Relaxed structures from a DFT study of these cases:
- the reaction Zn(PEt3)* + PEt3(g) → Zn(PEt3)2* at a top Zn atom (originally bonded to 4 F and 1 O) on fluorinated wurtzite ZnO(10-10), with 11.9 F per nm²
- the reaction Zn(PEt3)2* + 2 F* → Zn vacancy + ZnF2(PEt3)2(g) at a top Zn atom (originally bonded to 4 F and 1 O) on fluorinated wurtzite ZnO(10-10), with 11.9 F per nm²
- the reaction Zn* + 2 F* → Zn vacancy + ZnF2(g) at a top Zn atom (originally bonded to 4 F and 1 O) on fluorinated wurtzite ZnO(10-10), with 11.9 F per nm²
- the reaction Zn* + 2 F* + 2 PEt3(g) → Zn vacancy + ZnF2(PEt3)2(g) at a top Zn atom (originally bonded to 4 F and 1 O) on fluorinated wurtzite ZnO(10-10), with 11.9 F per nm²
- a top Zn atom (originally bonded to 4 F and 1 O) carrying 1 PEt3 on fluorinated wurtzite ZnO(10-10), with 11.9 F per nm²
- a top Zn atom (originally bonded to 4 F and 1 O) carrying 2 PEt3 on fluorinated wurtzite ZnO(10-10), with 11.9 F per nm²

They can include metastable forms and reference structures, such as a clean host or a free molecule. Learned potentials proposed many of the starting structures, and made any amorphous part.

A slab (C12F32H30O48P2Zn64), relaxed in r2SCAN+rVV10 with the first 72 atoms held:
188
Lattice="12.232 0 0 -5.4269 10.9622 0 0 0 32.5" pbc="T T F"
F 7.604 2.604 6
F 3.189 5.344 6
F -1.225 8.085 6
F 6.592 10.825 6
F 5.708 0.108 6.566
F 1.293 2.848 6.566
F 9.11 5.589 6.566
F 4.696 8.329 6.566
Zn 0.763 1.065 7.164
Zn 8.58 3.806 7.164
Zn 4.166 6.546 7.164
Zn -0.249 9.287 7.164
Zn 6.806 1.475 7.353
Zn 2.391 4.216 7.353
Zn -2.023 6.957 7.353
Zn 5.794 9.697 7.353
O 2.419 0.333 7.753
O 10.237 3.073 7.753
O 5.822 5.814 7.753
O 1.407 8.554 7.753
F 8.484 0.379 7.923
F 4.069 3.119 7.923
F -0.345 5.86 7.923
F 7.472 8.6 7.923
O 11.643 0.29 8.563
Zn 10.093 1.431 8.645
O 7.228 3.031 8.563
Zn 5.678 4.171 8.645
O 2.813 5.771 8.563
Zn 1.264 6.912 8.645
O -1.601 8.512 8.563
Zn -3.151 9.652 8.645
Zn 3.641 1.34 8.679
Zn -0.774 4.081 8.679
Zn 7.043 6.822 8.679
Zn 2.629 9.562 8.679
F 5.519 0.695 8.988
F 1.105 3.436 8.988
F 8.922 6.176 8.988
F 4.507 8.917 8.988
Zn 12.2 0.006 10.413
Zn 7.785 2.747 10.413
Zn 3.371 5.487 10.413
Zn -1.044 8.228 10.413
O 9.46 1.704 10.505
O 5.045 4.444 10.505
O 0.63 7.185 10.505
O -3.784 9.925 10.505
O 3.331 1.725 10.573
O -1.083 4.466 10.573
O 6.734 7.206 10.573
O 2.319 9.947 10.573
Zn 6.114 0.017 10.766
Zn 1.699 2.757 10.766
Zn -2.716 5.498 10.766
Zn 5.102 8.238 10.766
Zn 9.171 0.023 11.44
Zn 10.832 2.724 11.447
Zn 4.756 2.763 11.44
Zn 0.342 5.504 11.44
Zn 6.417 5.465 11.447
Zn -4.073 8.244 11.44
Zn 2.002 8.205 11.447
Zn -2.412 10.946 11.447
O 0.27 1.677 11.48
O 6.446 1.766 11.519
O 8.087 4.417 11.48
O 2.031 4.507 11.519
O -2.384 7.247 11.519
O 3.673 7.158 11.48
O -0.742 9.898 11.48
O 5.433 9.988 11.519
O 2.475 0.301 13.325
O 8.649 0.341 13.327
Zn 0.799 1.343 13.35
O 10.3 3.034 13.322
O 4.233 3.107 13.318
O 5.915 5.819 13.339
O -0.203 5.874 13.279
Zn 4.234 6.84 13.344
O 1.493 8.594 13.323
O 7.628 8.551 13.324
Zn -0.225 9.56 13.349
Zn 6.989 1.384 13.357
Zn 2.575 4.133 13.372
Zn 8.636 4.115 13.378
Zn -1.898 6.879 13.404
Zn 5.957 9.605 13.38
Zn 3.923 1.355 14.082
Zn -0.53 4.128 14.053
Zn 7.423 6.772 14.141
O 5.561 0.327 14.226
O 1.132 3.097 14.227
O 7.247 3.07 14.248
Zn 1.188 6.867 14.157
O 4.506 8.577 14.24
O 11.673 0.333 14.326
O 2.819 5.84 14.301
O -1.58 8.564 14.344
Zn 2.84 9.658 14.303
Zn 9.985 1.371 14.364
Zn 5.607 4.124 14.351
O 9.052 5.769 14.352
Zn -3.278 9.593 14.352
F 3.177 1.798 15.867
F -0.863 4.7 15.869
F 6.734 7.529 15.869
F 0.648 7.428 16.007
Zn 1.321 2.817 16.134
Zn 7.825 2.838 16.121
O 4.984 4.496 16.145
Zn 3.402 5.605 16.149
Zn 4.868 8.174 16.098
Zn 0.548 10.93 16.119
Zn 0.068 0.112 16.174
O 9.367 1.681 16.187
Zn -1.096 8.416 16.231
O -3.807 9.912 16.218
O 2.304 10.034 16.183
Zn 9.589 5.241 16.493
F 6.108 1.874 16.751
O 7.883 4.568 16.806
F 5.348 9.924 16.914
F -2.509 7.227 16.962
O 0.174 1.743 17.113
F 2.395 4.135 17.072
O 3.599 7.227 17.09
O -0.801 10.049 17.083
Zn 2.081 8.377 17.233
Zn 9.027 0.053 17.323
Zn 4.393 2.999 17.318
Zn 8.045 8.359 17.425
Zn 6.308 5.287 17.477
Zn -2.497 10.841 17.473
Zn 10.69 2.418 17.575
F -1.935 4.167 18.136
F 3.503 1.573 18.332
F 6.957 7.006 18.292
F 5.244 4.176 18.723
F 0.863 8.037 18.706
F 9.799 1.098 18.763
F -3.399 9.57 18.765
F 3.011 9.629 18.804
H 7.063 0.733 18.922
H 2.473 5.553 18.926
H 4.701 6.975 19.208
H 5.644 1.683 19.356
H 7.253 2.416 19.419
H -0.846 10.494 19.507
C 6.688 1.501 19.6
H 2.161 3.274 19.809
C 2.225 5.415 19.982
H 1.143 5.567 20.044
Zn 1.924 8.742 20.185
C 4.756 6.905 20.298
H 3.706 3.878 20.384
C 2.627 4.022 20.453
H 5.263 5.966 20.536
H 6.504 8.141 20.476
H 4.999 9.049 20.548
C -0.986 10.337 20.583
H 2.507 0.292 20.654
H -1.356 9.311 20.665
P 3.024 6.818 20.825
C 5.485 8.122 20.861
C 6.838 1.047 21.046
H 3.811 1.4 21.06
C 3.459 0.375 21.179
H 7.895 0.984 21.318
P 0.692 10.348 21.277
H 2.303 3.827 21.478
H 6.353 1.746 21.736
H 5.535 8.107 21.953
H 3.279 0.183 22.239
C 3.029 6.412 22.607
H 1.064 5.485 22.701
H 3.588 5.48 22.732
H 1.056 7.212 23.036
H 3.596 7.192 23.121
C 0.532 10.136 23.085
C 1.622 6.289 23.182
H -0.043 9.221 23.256
H 2.509 9.281 23.375
H 5.357 0.002 23.47
H 7.857 0.05 23.682
C 1.884 10.075 23.79
H 1.653 6.082 24.253
H 1.759 9.882 24.856

A molecule (C12F2H30P2Zn), relaxed in r2SCAN+rVV10:
47
C12F2H30P2Zn
Zn -1.028 0.661 -0.459
F -2.275 -0.214 -1.534
F -1.232 2.463 -0.025
P -1.386 -0.504 1.554
C 0.001 -1.046 2.633
C 1.225 -0.137 2.551
C -2.364 -2.018 1.254
C -1.717 -2.941 0.226
C -2.474 0.502 2.627
C -1.817 1.79 3.116
H -0.369 -1.123 3.661
H 0.265 -2.06 2.318
H 0.989 0.888 2.833
H 1.614 -0.107 1.531
H 2.021 -0.495 3.206
H -2.543 -2.525 2.208
H -3.328 -1.669 0.874
H -2.33 -3.83 0.073
H -0.728 -3.278 0.545
H -1.625 -2.417 -0.726
H -2.819 -0.121 3.459
H -3.345 0.739 2.01
H -2.541 2.396 3.664
H -1.453 2.372 2.267
H -0.987 1.582 3.794
P 0.926 0.798 -1.762
C 2.297 -0.418 -1.603
C 1.831 -1.806 -1.173
C 0.456 0.774 -3.529
C -0.137 -0.559 -3.978
C 1.723 2.43 -1.554
C 2.043 2.744 -0.096
H 2.838 -0.457 -2.554
H 2.993 -0.01 -0.863
H 1.115 -2.23 -1.877
H 2.675 -2.493 -1.093
H 1.336 -1.762 -0.201
H -0.287 1.569 -3.64
H 1.329 1.054 -4.129
H 0.607 -1.357 -3.946
H -0.983 -0.827 -3.341
H -0.49 -0.485 -5.008
H 2.613 2.479 -2.191
H 1 3.156 -1.933
H 2.729 2.014 0.339
H 1.119 2.756 0.485
H 2.515 3.725 -0.012

A molecule (C12F2H30P2Zn), relaxed in r2SCAN+rVV10:
47
C12F2H30P2Zn
Zn -0.438 -0.524 -0.874
F 0.182 -0.333 -2.627
F -1.544 -1.931 -0.356
P 1.652 -1.083 0.056
C 1.71 -1.856 1.714
C 0.789 -3.073 1.789
C 2.287 -2.344 -1.104
C 3.654 -2.94 -0.789
C 2.931 0.226 0.088
C 2.506 1.429 0.927
H 1.387 -1.093 2.429
H 2.744 -2.111 1.97
H 0.705 -3.428 2.817
H -0.208 -2.834 1.411
H 1.178 -3.895 1.186
H 1.516 -3.118 -1.148
H 2.261 -1.855 -2.082
H 4.436 -2.18 -0.784
H 3.925 -3.682 -1.541
H 3.664 -3.439 0.181
H 3.877 -0.186 0.452
H 3.081 0.522 -0.954
H 1.563 1.841 0.56
H 2.367 1.16 1.975
H 3.257 2.218 0.886
P -1.714 1.403 -0.453
C -3.457 1.073 -0.905
C -4.112 0.018 -0.016
C -1.776 2.02 1.277
C -1.501 0.926 2.307
C -1.261 2.871 -1.447
C -1.281 2.577 -2.946
H -4.006 2.021 -0.884
H -3.438 0.728 -1.942
H -4.225 0.377 1.008
H -5.109 -0.219 -0.39
H -3.514 -0.896 -0.005
H -1.026 2.813 1.358
H -2.75 2.491 1.446
H -2.185 0.085 2.197
H -0.49 0.533 2.181
H -1.591 1.314 3.322
H -1.928 3.699 -1.184
H -0.253 3.156 -1.13
H -2.298 2.4 -3.299
H -0.682 1.692 -3.173
H -0.885 3.427 -3.503
